Relaxed structures from a DFT study of interstitial H near the interface of SiO2 on Si0.75Ge0.25(001) strained to Si

They can include metastable forms and reference structures, such as a clean host or a free molecule. Learned potentials proposed many of the starting structures, and made any amorphous part.

A periodic cell (Ge40H13O138Si226, net moment 1 μB), relaxed in HSE06:
417
Lattice="10.8886 10.8886 0 -10.8886 10.8886 0 0.5327 0.1803 30.2467" pbc="T T T"
O -2.563 2.757 0.236
O -8.068 8.202 0.173
O 2.812 8.214 0.157
O -2.562 13.607 0.271
Si 1.649 7.119 0.58
Si -6.948 9.323 0.644
Si 3.934 9.332 0.63
Si -6.481 15.02 0.635
Si 4.411 15.021 0.637
Si 1.664 17.995 0.608
Si 1.286 1.276 0.717
Si 1.284 12.17 0.717
Si 7.261 12.49 0.739
Si -1.44 3.802 0.843
Si -3.43 7.384 0.781
Si -1.74 9.119 0.754
Si -3.64 12.463 0.771
Si -3.429 18.277 0.777
Si -1.735 20.01 0.753
Si -1.444 14.674 0.851
Si 2.793 5.427 1.817
Si 5.578 8.215 1.935
Si 2.825 16.316 1.858
Si -2.564 5.533 1.989
Si -5.303 8.208 1.955
Si 0.094 8.213 1.969
Si -8.065 10.925 1.986
Si 2.822 10.93 1.98
Si 5.686 13.665 2.046
Si -2.57 16.418 1.981
Si 0.097 19.098 1.974
Si -2.595 10.858 2.103
Si 8.3 10.891 2.065
Si -5.211 13.665 2.058
Si 0.053 2.614 2.175
Si 0.056 13.504 2.184
Si 4.162 6.793 3.215
Si 1.509 4.076 3.308
Si -6.681 6.784 3.267
Si 1.465 9.561 3.344
Si -6.674 12.298 3.327
Si 4.211 12.311 3.314
Si 1.511 14.966 3.318
Si -3.89 4.153 3.398
Si -1.183 6.817 3.381
Si -9.415 9.55 3.353
Si -4.028 9.555 3.412
Si 6.846 9.606 3.355
Si -3.889 15.045 3.401
Si -1.189 17.697 3.373
Si -1.276 12.18 3.52
Si 9.614 12.179 3.516
Si 8.314 8.269 4.631
Ge 5.463 5.442 4.671
Si -8.015 8.172 4.666
Si -2.586 8.193 4.717
Si 2.861 8.179 4.652
Si -8.011 13.653 4.713
Si 2.88 13.655 4.714
Ge 5.539 16.343 4.745
Si -2.577 2.762 4.78
Ge 0.148 5.413 4.752
Ge 0.125 10.832 4.84
Ge -5.376 10.918 4.787
Ge 5.507 10.93 4.774
Si -2.585 13.648 4.787
Ge 0.146 16.307 4.758
Ge 0.125 21.715 4.837
Ge 6.693 7.104 5.882
Ge -3.94 6.841 6.149
Ge 1.537 6.832 6.128
Si -6.726 9.504 6.138
Si 4.133 9.533 6.121
Ge 1.544 17.714 6.137
Si -1.218 4.063 6.171
Si -1.27 9.483 6.189
Ge -9.367 12.284 6.153
Ge -3.953 12.291 6.184
Ge 1.536 12.278 6.151
Ge 6.93 12.302 6.173
Si -1.161 14.889 6.164
Si -6.695 14.974 6.158
Si 4.198 14.972 6.152
Si -1.278 20.37 6.188
H -3.259 16.972 6.827
Si -2.575 5.427 7.519
Si 2.871 5.445 7.541
Si -5.343 8.199 7.53
Si 0.118 8.155 7.529
Si 5.484 8.261 7.541
Si -8.037 10.868 7.533
Si 2.846 10.877 7.531
Si 8.296 10.888 7.541
Si -5.337 13.645 7.547
Si 5.55 13.65 7.548
Si 2.881 16.328 7.548
Si 0.115 19.037 7.525
Si 0.127 2.729 7.556
Si -2.586 10.879 7.553
Si 0.154 13.59 7.567
Si -2.33 16.054 7.778
Si 1.52 4.064 8.891
Si -1.234 6.792 8.876
Si 4.207 6.824 8.902
Si -3.965 9.531 8.896
Si 1.49 9.505 8.879
Si 6.932 9.532 8.889
Si -6.699 12.269 8.867
Si -1.244 12.253 8.919
Si 4.193 12.268 8.864
Si 9.639 12.26 8.91
Si 1.53 14.949 8.896
Si 6.959 14.968 8.893
Si -1.172 17.682 8.94
Si 4.208 17.722 8.909
Si 1.483 20.393 8.88
Si -3.938 14.894 8.964
Si -2.589 8.155 10.221
Si -2.591 19.039 10.221
Ge 0.123 5.407 10.266
Si 2.856 8.193 10.275
Ge 0.117 10.849 10.287
Ge -5.352 10.913 10.271
Ge 5.536 10.909 10.265
Si -8.001 13.622 10.269
Si -2.58 13.588 10.337
Si 2.894 13.618 10.273
Si 8.301 13.631 10.292
Ge -5.304 16.326 10.284
Ge 0.166 16.286 10.31
Ge 5.583 16.327 10.283
Si 2.852 19.083 10.281
Ge 0.113 21.745 10.283
Si -1.281 9.464 11.639
Si -1.282 20.355 11.634
Si -1.228 4.063 11.692
Ge -3.908 6.825 11.697
Ge 1.521 6.785 11.68
Si -6.72 9.567 11.672
Si 4.171 9.565 11.67
Ge 1.539 12.249 11.674
Ge -9.351 12.25 11.672
Ge -3.99 12.271 11.745
Ge 6.898 12.3 11.708
Si -6.659 14.949 11.684
Si -1.222 14.945 11.704
Si 4.232 14.952 11.684
Ge -3.906 17.709 11.699
Ge 1.549 17.674 11.714
Si 0.152 2.713 13.033
Si 0.054 8.104 13.01
Si -5.336 8.232 12.991
Si 5.553 8.231 12.988
Si -2.649 10.788 13.006
Si 8.238 10.811 12.981
Si 0.156 13.597 13.044
Si 0.055 18.995 13.012
Si -2.548 5.422 13.091
Si 2.924 5.416 13.066
Si -8.025 10.896 13.129
Si 2.866 10.895 13.129
Si -2.545 16.306 13.096
Si 2.943 16.302 13.088
Si -5.355 13.667 13.169
Si 5.537 13.67 13.163
Si -1.269 12.167 14.246
Si 9.619 12.171 14.237
Si 1.43 9.431 14.315
Si 1.43 20.321 14.317
Si 1.56 4.041 14.394
Si 4.268 6.881 14.362
Si -4.008 9.505 14.429
Si 6.882 9.519 14.413
Si 1.564 14.927 14.402
Si 4.279 17.77 14.376
Si -1.242 6.796 14.488
Si -3.908 15.015 14.497
Si 6.982 15.018 14.496
Si -1.242 17.686 14.489
Si -6.712 12.302 14.557
Si 4.18 12.304 14.554
Si 0.017 10.75 15.588
Si 10.904 10.755 15.583
Si 2.813 8.152 15.699
Si -2.507 13.528 15.684
Si 8.382 13.529 15.68
Si 2.814 19.043 15.701
Ge 0.211 5.405 15.791
Ge -5.105 5.743 15.845
Ge 5.775 5.744 15.836
Si -2.626 8.2 15.807
Si 8.262 8.21 15.796
Ge 0.211 16.294 15.793
Si 3.015 2.963 15.942
Ge -5.305 10.91 15.893
Ge 5.585 10.911 15.889
Si 3.02 13.851 15.948
O 1.067 0.889 16.312
O 1.071 11.769 16.317
Si -0.813 3.621 16.955
Si -0.81 14.506 16.958
Si 4.206 4.599 17.069
Si 1.814 6.567 17.108
Si -6.922 9.611 17.091
Si 3.967 9.611 17.086
Si -1.477 9.748 17.078
Si 9.412 9.752 17.073
Si -3.586 12.048 17.135
Si 7.302 12.05 17.131
Si 4.21 15.489 17.074
Si 1.815 17.456 17.109
Si 0.804 2.017 17.443
O 2.311 2.629 17.443
Si 0.808 12.9 17.446
O 2.315 13.51 17.446
Ge -3.948 7.174 17.517
Ge 6.935 7.18 17.504
O 3.026 5.6 17.634
O -2.518 10.902 17.628
O 8.371 10.905 17.627
O 3.027 16.489 17.635
H -7.855 10.539 17.786
H 3.034 10.54 17.776
H -1.262 4.005 18.304
O -5.865 14.866 18.33
H -1.255 14.889 18.308
O 5.025 14.872 18.34
O 1.095 7.209 18.417
O -0.897 8.957 18.392
O -4.078 12.91 18.428
O 6.809 12.913 18.424
O 1.096 18.098 18.418
O -0.896 19.848 18.385
Si -5.549 8.571 18.619
Si 5.338 8.572 18.617
O 0.302 1.248 18.773
O 0.303 12.134 18.777
Si -4.568 14.298 19.095
Si 6.322 14.298 19.1
O -3.343 15.367 19.148
O -3.34 4.476 19.159
O -1.296 6.423 19.201
Si -0.256 7.677 19.156
O -1.3 17.314 19.192
Si -0.258 18.567 19.151
Si -2.873 6.025 19.392
Si -2.877 16.916 19.383
O -4.96 9.864 19.461
O 5.926 9.866 19.459
O -6.137 7.55 19.768
O 4.756 7.548 19.767
Si 0.026 1.267 20.359
Si 0.028 12.154 20.363
O 0.163 8.165 20.637
O -5.054 14.002 20.59
O 5.84 13.995 20.594
O 0.157 19.055 20.634
O -1.558 12.096 20.736
O 9.328 12.097 20.731
O 0.664 2.631 20.905
O 0.668 13.519 20.907
O -3.134 6.327 20.978
Si -5.252 10.424 20.956
Si 5.635 10.424 20.955
O -10.193 10.804 20.964
O 0.697 10.803 20.969
O -6.247 11.69 21.016
O 4.639 11.689 21.018
O -3.138 17.216 20.969
O -7.637 13.874 21.237
O 3.255 13.877 21.24
Si -6.322 7.688 21.375
Si 4.57 7.687 21.374
Si -6.18 13.246 21.456
Si 4.709 13.244 21.459
O 1.593 4.986 21.646
Si 0.041 9.46 21.595
O -3.852 10.912 21.568
O 7.036 10.912 21.565
O 1.593 15.875 21.646
Si 0.04 20.35 21.592
O 3.049 7.28 21.729
O 3.046 18.172 21.731
Si 1.781 3.367 21.798
O -5.955 9.216 21.784
O 4.933 9.216 21.783
O -1.54 9.727 21.837
O 9.349 9.73 21.839
Si -2.297 11.155 21.84
Si 8.59 11.158 21.837
Si 1.783 14.256 21.799
O -5.356 6.699 22.197
O 5.538 6.702 22.2
Si -3.866 6.126 22.413
Si -3.861 17.015 22.409
Si 2.332 6.096 22.56
Si 2.33 16.986 22.56
O -3.91 4.571 22.876
O -3.908 15.46 22.871
O 0.769 9.181 22.999
O -5.682 13.435 22.984
O 5.208 13.431 22.987
O 0.773 20.071 22.992
O 1.526 2.837 23.297
O -2.152 11.842 23.285
O 8.734 11.849 23.28
O 1.528 13.727 23.299
O 3.471 5.272 23.357
O 3.47 16.164 23.36
O -3.171 6.978 23.602
O -3.158 17.861 23.597
O 1.34 6.723 23.66
O 1.335 17.612 23.658
Si -4.691 14.401 23.824
Si 6.197 14.4 23.828
H 1.968 3.25 24.043
H 1.967 14.143 24.045
Si 0.66 8.09 24.178
Si 0.664 18.984 24.175
O -0.868 7.766 24.5
O -0.865 18.67 24.504
Si -2.802 12.108 24.729
Si 8.086 12.107 24.727
O -3.686 13.459 24.661
O 7.203 13.459 24.666
Si 3.918 5.13 24.89
Si -2.305 7.239 24.941
O -5.56 15.249 24.895
O 5.325 15.245 24.897
Si 3.917 16.021 24.892
Si -2.299 18.131 24.939
O -3.706 10.822 25.165
O 7.181 10.82 25.156
O 2.74 4.224 25.548
O 1.361 8.658 25.498
O 1.374 19.552 25.489
O 4.053 6.58 25.57
O 2.736 15.12 25.551
O 4.058 17.47 25.571
O 9.316 12.347 25.746
O -1.575 12.355 25.748
O -2.164 5.838 25.753
O -2.149 16.733 25.756
O -2.937 8.388 25.901
O 7.947 8.387 25.897
O -5.451 8.843 25.96
O 5.434 8.84 25.958
H -8.05 10.632 26.099
H 2.828 10.628 26.096
Si -4.01 9.575 26.16
Si 6.875 9.575 26.154
O 0.755 2.706 26.397
O 0.752 13.599 26.394
Si -6.348 7.678 26.659
Si 4.536 7.675 26.657
Si -8.742 9.466 26.656
Si 2.139 9.463 26.66
Si 2.027 3.589 26.85
Si -0.738 2.251 26.869
Si -0.739 13.146 26.871
Si 2.023 14.481 26.85
O -1.535 3.627 27.212
Si -1.924 5.204 27.222
O -1.532 14.523 27.218
Si -1.918 16.102 27.227
O -7.648 8.419 27.277
O 3.238 8.418 27.276
O -7.775 13.538 27.582
O 3.108 13.54 27.582
O -3.977 10.203 27.66
O 6.907 10.209 27.651
O -5.593 15.058 27.66
O 5.286 15.066 27.66
O 1.615 4.803 27.818
O -5.496 6.856 27.774
O 5.386 6.85 27.773
O 1.083 9.978 27.775
O 1.61 15.691 27.823
O 1.087 20.866 27.769
O -0.716 6.043 27.928
O -0.713 16.939 27.943
O -5.531 12.354 27.989
O 5.353 12.364 27.979
O -3.293 5.381 28.054
O -0.547 12.092 28.094
O 10.342 12.088 28.094
O -3.291 16.278 28.051
Si -6.324 13.733 28.258
Si 4.558 13.741 28.257
Si -4.87 16.355 28.333
Si 6.017 16.357 28.335
Si -4.741 11.144 28.733
Si 6.146 11.155 28.72
Si 0.575 5.564 28.785
Si 0.129 10.789 28.797
Si 11.022 10.784 28.793
Si 0.573 16.441 28.8
O -0.97 9.769 29.423
O 9.927 9.759 29.419
O 1.375 6.778 29.487
O 1.386 17.633 29.525
H -3.176 7.319 29.596
O -5.782 10.219 29.56
O 5.105 10.235 29.551
H -3.164 18.208 29.591
O -3.674 11.852 29.709
O 7.219 11.87 29.685
O -6.477 14.038 29.841
O 4.405 14.045 29.84
O 0.039 4.512 29.876
O 0.019 15.374 29.867
O -5.116 16.269 29.939
O 5.768 16.274 29.939
H 2.38 2.4 29.998
H 2.37 13.298 29.997
O -9.926 11.255 30.092
O 0.958 11.261 30.095

A periodic cell (Ge40H13O138Si226, charge -1), relaxed in HSE06:
417
Lattice="10.8886 10.8886 0 -10.8886 10.8886 0 0.5327 0.1803 30.2467" pbc="T T T"
O -8.063 8.191 0.172
O 2.823 8.195 0.174
O -2.554 2.705 0.269
O -2.558 13.597 0.275
Si 1.666 7.103 0.62
Si -6.943 9.311 0.649
Si -6.482 15.014 0.641
Si 4.42 15.013 0.645
Si 1.669 17.984 0.615
Si 3.941 9.318 0.653
Si -9.597 12.152 0.721
Si 1.292 12.157 0.722
Si -3.423 7.371 0.785
Si -1.733 9.104 0.76
Si -3.633 12.45 0.779
Si 7.255 12.453 0.778
Si -3.426 18.265 0.785
Si -1.735 19.998 0.757
Si -1.439 3.773 0.852
Si -1.44 14.663 0.858
Si 2.829 5.426 1.866
Si 2.833 16.305 1.862
Si -2.559 5.514 1.986
Si -5.297 8.198 1.958
Si 0.102 8.21 1.986
Si 5.59 8.204 1.959
Si -8.061 10.912 1.988
Si 2.825 10.918 1.994
Si -2.565 16.407 1.988
Si 0.098 19.093 1.972
Si -2.584 10.846 2.105
Si 8.298 10.849 2.108
Si 5.68 13.648 2.062
Si -5.217 13.652 2.05
Si 0.064 2.605 2.182
Si 0.065 13.493 2.184
Si 1.516 4.067 3.32
Si -6.676 6.776 3.271
Si 4.209 6.786 3.276
Si -6.674 12.288 3.328
Si 4.203 12.3 3.337
Si 1.533 14.943 3.32
Si -3.887 4.142 3.4
Si -1.181 6.803 3.38
Si -9.413 9.541 3.354
Si -4.023 9.548 3.412
Si 1.465 9.564 3.371
Si 6.86 9.552 3.417
Si -3.906 15.034 3.392
Si -1.185 17.702 3.378
Si -1.256 12.155 3.521
Si 9.623 12.17 3.521
Si -8.016 8.161 4.669
Si -2.58 8.183 4.713
Si 2.873 8.18 4.668
Si -8.007 13.645 4.718
Si -2.584 13.633 4.747
Si 2.851 13.614 4.748
Ge 0.158 16.297 4.728
Ge 5.543 16.332 4.747
Si -2.593 19.072 4.719
Si -2.574 2.752 4.785
Ge 0.154 5.409 4.759
Ge -5.369 10.913 4.789
Ge 5.506 10.914 4.786
Ge -5.345 16.347 4.751
Ge 0.13 21.707 4.841
Ge 0.164 10.865 4.883
Ge -3.94 6.838 6.148
Ge 1.543 6.829 6.135
Si -6.726 9.5 6.134
Si 4.141 9.525 6.147
Si -1.252 14.971 6.102
Si 4.196 14.957 6.14
Ge 1.537 17.702 6.136
Si -1.218 4.059 6.173
Si -1.259 9.479 6.17
Ge -9.364 12.278 6.155
Ge -3.946 12.294 6.178
Ge 6.93 12.293 6.178
Si -6.687 14.968 6.15
Ge -3.941 17.731 6.168
Si -1.271 20.363 6.188
Ge 1.407 12.416 6.276
Si -2.576 5.425 7.519
Si 2.881 5.441 7.542
Si -5.348 8.193 7.53
Si 0.119 8.157 7.527
Si 5.532 8.211 7.519
Si -2.596 10.846 7.536
Si -8.033 10.865 7.533
Si 2.813 10.911 7.502
Si 8.298 10.879 7.544
Si -5.337 13.647 7.545
Si 5.547 13.646 7.548
Si -2.565 16.302 7.514
Si 2.897 16.325 7.537
Si 0.117 19.037 7.53
Si 0.128 2.726 7.557
Si -0.111 13.837 7.779
H -1.098 14.782 8.733
Si 1.523 4.065 8.888
Si -1.234 6.794 8.873
Si 4.212 6.833 8.903
Si -3.976 9.524 8.89
Si 1.5 9.511 8.867
Si 6.923 9.526 8.889
Si -1.283 12.184 8.935
Si -6.696 12.268 8.863
Si 4.185 12.258 8.855
Si 9.638 12.258 8.91
Si -3.923 14.96 8.882
Si 1.571 14.98 8.921
Si 6.956 14.966 8.89
Si -1.225 17.667 8.873
Si 4.205 17.722 8.904
Si 1.487 20.392 8.878
Si -2.592 8.157 10.217
Si -2.582 19.04 10.208
Ge 0.123 5.408 10.263
Si 2.853 8.196 10.268
Ge 0.119 10.826 10.286
Ge -5.347 10.923 10.27
Ge 5.533 10.911 10.257
Si -8 13.622 10.265
Si -2.571 13.629 10.271
Si 2.908 13.617 10.271
Si 8.299 13.631 10.291
Ge -5.303 16.319 10.269
Ge 0.146 16.306 10.273
Ge 5.58 16.327 10.279
Si 2.852 19.087 10.281
Ge 0.114 21.745 10.28
Si -1.288 9.465 11.642
Si 9.603 9.47 11.63
Si -1.23 4.065 11.689
Ge -3.911 6.827 11.691
Ge 1.516 6.794 11.675
Si -6.718 9.575 11.665
Si 4.168 9.569 11.665
Ge -9.352 12.253 11.668
Ge -3.988 12.327 11.706
Ge 1.532 12.252 11.661
Ge 6.89 12.302 11.704
Si -6.662 14.956 11.677
Si -1.219 14.953 11.678
Si 4.23 14.954 11.685
Ge -3.906 17.71 11.683
Ge 1.517 17.693 11.694
Si 0.15 2.716 13.03
Si 0.046 8.105 13.011
Si -5.338 8.238 12.984
Si 5.554 8.232 12.977
Si -2.662 10.821 12.976
Si 8.234 10.816 12.976
Si 0.149 13.606 13.028
Si 0.052 19.011 13.015
Si -2.551 5.425 13.086
Si 2.919 5.423 13.058
Si -8.026 10.901 13.126
Si 2.859 10.901 13.119
Si -2.544 16.307 13.079
Si 2.924 16.316 13.064
Si -5.363 13.672 13.163
Si 5.535 13.676 13.163
Si -1.272 12.175 14.231
Si 9.616 12.175 14.235
Si 1.426 9.436 14.308
Si 1.427 20.333 14.319
Si 1.557 4.046 14.39
Si 4.266 6.886 14.355
Si -4.01 9.525 14.409
Si 6.879 9.521 14.406
Si 1.559 14.933 14.387
Si 4.268 17.776 14.361
Si -1.247 6.798 14.487
Si 4.175 12.307 14.548
Si -3.911 15.021 14.484
Si 6.981 15.02 14.493
Si -1.247 17.69 14.478
Si -6.717 12.31 14.555
Si 0.01 10.757 15.576
Si 10.902 10.762 15.584
Si 2.81 8.157 15.692
Si -2.511 13.533 15.673
Si 8.38 13.533 15.679
Si 2.811 19.047 15.696
Ge 0.207 5.408 15.789
Ge -5.115 5.747 15.832
Ge 5.773 5.746 15.827
Si -2.632 8.213 15.793
Si 8.26 8.213 15.79
Ge 0.208 16.299 15.781
Si 3.01 2.969 15.942
Ge -5.309 10.915 15.886
Ge 5.581 10.914 15.883
Si 3.013 13.857 15.935
O 1.061 0.894 16.32
O 1.063 11.772 16.315
Si -0.816 14.514 16.946
Si -0.817 3.626 16.956
Si 4.203 4.606 17.063
Si 1.812 6.571 17.1
Si -6.924 9.614 17.087
Si 3.965 9.613 17.083
Si -1.481 9.755 17.067
Si 9.407 9.756 17.069
Si -3.589 12.055 17.125
Si 7.298 12.052 17.126
Si 4.203 15.492 17.064
Si 1.811 17.458 17.1
Si 0.8 2.025 17.447
O 2.307 2.638 17.445
Si 0.8 12.909 17.436
O 2.308 13.519 17.437
Ge -3.956 7.181 17.501
Ge 6.932 7.182 17.497
O 3.024 5.607 17.632
O -2.52 10.909 17.624
O 8.366 10.908 17.627
O 3.022 16.492 17.631
H -7.855 10.541 17.785
H 3.033 10.541 17.779
H -1.263 4.01 18.306
O -5.869 14.874 18.329
H -1.26 14.897 18.298
O 5.018 14.873 18.331
O 1.092 7.213 18.411
O -0.902 8.964 18.384
O -4.082 12.916 18.422
O 6.805 12.915 18.421
O 1.091 18.099 18.412
O -0.901 19.852 18.384
Si -5.551 8.572 18.614
Si 5.337 8.573 18.611
O 0.301 1.258 18.78
O 0.299 12.149 18.774
Si -0.261 7.682 19.144
Si -4.572 14.303 19.088
Si 6.316 14.302 19.09
O -3.346 15.371 19.149
Si -0.261 18.57 19.145
O -3.347 4.482 19.151
O -1.302 6.43 19.195
O -1.303 17.319 19.193
Si -2.88 6.032 19.38
Si -2.881 16.921 19.378
O -4.958 9.863 19.46
O 5.927 9.865 19.458
O -6.131 7.551 19.77
O 4.758 7.55 19.767
Si 0.023 1.27 20.363
Si 0.024 12.161 20.357
O 0.159 8.169 20.628
O -5.056 14.004 20.585
O 5.833 14.002 20.586
O 0.158 19.056 20.629
O -1.561 12.102 20.736
O 9.326 12.099 20.738
O 0.661 2.631 20.918
O 0.663 13.522 20.912
O -3.138 6.327 20.971
Si -5.252 10.425 20.952
Si 5.634 10.425 20.951
O -10.197 10.805 20.966
O 0.693 10.807 20.96
O -6.248 11.691 21.01
O 4.639 11.691 21.012
O -3.139 17.217 20.969
O -7.639 13.874 21.237
O 3.251 13.875 21.24
Si -6.317 7.69 21.375
Si 4.571 7.689 21.372
Si -6.181 13.247 21.45
Si 4.708 13.247 21.452
O 1.593 4.987 21.648
Si 0.04 9.463 21.585
O -3.854 10.915 21.567
O 7.033 10.913 21.567
O 1.594 15.877 21.648
Si 0.037 20.348 21.588
O 3.05 7.282 21.727
O 3.052 18.171 21.733
Si 1.782 3.368 21.802
O -5.956 9.22 21.784
O 4.931 9.219 21.781
O -1.541 9.73 21.832
O 9.344 9.726 21.832
Si -2.299 11.158 21.838
Si 8.588 11.154 21.839
Si 1.781 14.258 21.801
O -5.349 6.707 22.204
O 5.538 6.707 22.202
Si -3.86 6.127 22.41
Si -3.861 17.015 22.408
Si 2.333 6.098 22.559
Si 2.334 16.986 22.562
O -3.91 4.571 22.873
O -3.911 15.46 22.871
O 0.772 9.185 22.987
O -5.68 13.432 22.979
O 5.21 13.431 22.981
O 0.767 20.069 22.991
O 1.534 2.841 23.304
O -2.153 11.839 23.286
O 8.734 11.835 23.287
O 1.528 13.73 23.302
O 3.472 5.276 23.357
O 3.471 16.162 23.361
O -3.153 6.97 23.599
O -3.156 17.857 23.599
O 1.339 6.728 23.655
O 1.339 17.614 23.659
Si -4.692 14.398 23.822
Si 6.198 14.398 23.824
H 1.968 3.262 24.05
H 1.965 14.147 24.048
Si 0.667 8.1 24.173
Si 0.664 18.984 24.176
O -0.861 7.786 24.504
O -0.862 18.665 24.507
Si -2.802 12.104 24.73
Si 8.087 12.104 24.732
O -3.687 13.455 24.659
O 7.203 13.455 24.659
Si 3.918 5.13 24.89
Si -2.293 7.241 24.941
O -5.564 15.241 24.893
O 5.325 15.24 24.895
Si 3.917 16.015 24.894
Si -2.297 18.127 24.943
O -3.707 10.818 25.165
O 7.182 10.819 25.169
O 2.734 4.232 25.547
O 1.381 8.671 25.483
O 1.377 19.557 25.486
O 4.061 6.579 25.568
O 2.735 15.114 25.55
O 4.059 17.464 25.573
O -1.573 12.351 25.747
O 9.317 12.351 25.747
O -2.138 5.843 25.756
O -2.147 16.728 25.759
O -2.939 8.385 25.898
O 7.949 8.384 25.898
O -5.452 8.836 25.967
O 5.437 8.838 25.968
H -8.046 10.627 26.117
H 2.848 10.627 26.118
Si -4.011 9.571 26.163
Si 6.878 9.571 26.166
O 0.758 2.705 26.396
O 0.76 13.585 26.4
Si -6.348 7.668 26.666
Si 4.541 7.669 26.664
Si -8.744 9.459 26.666
Si 2.148 9.46 26.665
Si -0.734 2.251 26.873
Si 2.031 3.586 26.851
Si -0.735 13.136 26.875
Si 2.032 14.469 26.855
O -1.528 3.629 27.214
Si -1.907 5.209 27.228
O -1.527 14.515 27.215
Si -1.91 16.095 27.23
O -7.651 8.407 27.28
O 3.238 8.405 27.279
O -7.764 13.531 27.563
O 3.127 13.531 27.573
O -3.976 10.201 27.66
O 6.913 10.198 27.663
O -5.58 15.05 27.659
O 5.308 15.051 27.661
O 1.625 4.793 27.829
O -5.497 6.842 27.777
O 5.394 6.841 27.773
O 1.081 9.966 27.771
O 1.62 15.677 27.829
O 1.079 20.855 27.773
O -0.698 6.041 27.939
O -0.699 16.929 27.937
O -3.282 5.389 28.047
O 5.364 12.35 27.999
O -5.528 12.35 28.002
O -0.548 12.078 28.093
O 10.346 12.084 28.091
O -3.282 16.272 28.055
Si -6.322 13.731 28.259
Si 4.572 13.73 28.263
Si -4.861 16.346 28.339
Si 6.029 16.347 28.339
Si -4.737 11.136 28.741
Si 6.151 11.136 28.743
Si 0.583 5.542 28.806
Si 0.131 10.776 28.801
Si 11.018 10.779 28.8
Si 0.58 16.429 28.805
O -0.964 9.753 29.425
O 9.916 9.762 29.422
O 1.391 6.735 29.533
O 1.394 17.62 29.527
H -3.171 7.312 29.598
O -5.778 10.207 29.56
O 5.108 10.21 29.562
H -3.177 18.21 29.598
O -3.665 11.839 29.712
O 7.223 11.839 29.713
O 4.407 14.045 29.841
O -6.5 14.052 29.833
O 0.021 4.47 29.861
O 0.015 15.362 29.863
O -5.112 16.26 29.941
O 5.787 16.259 29.942
H 2.38 2.383 29.994
H 2.384 13.274 29.995
O -9.926 11.247 30.094
O 0.966 11.249 30.091
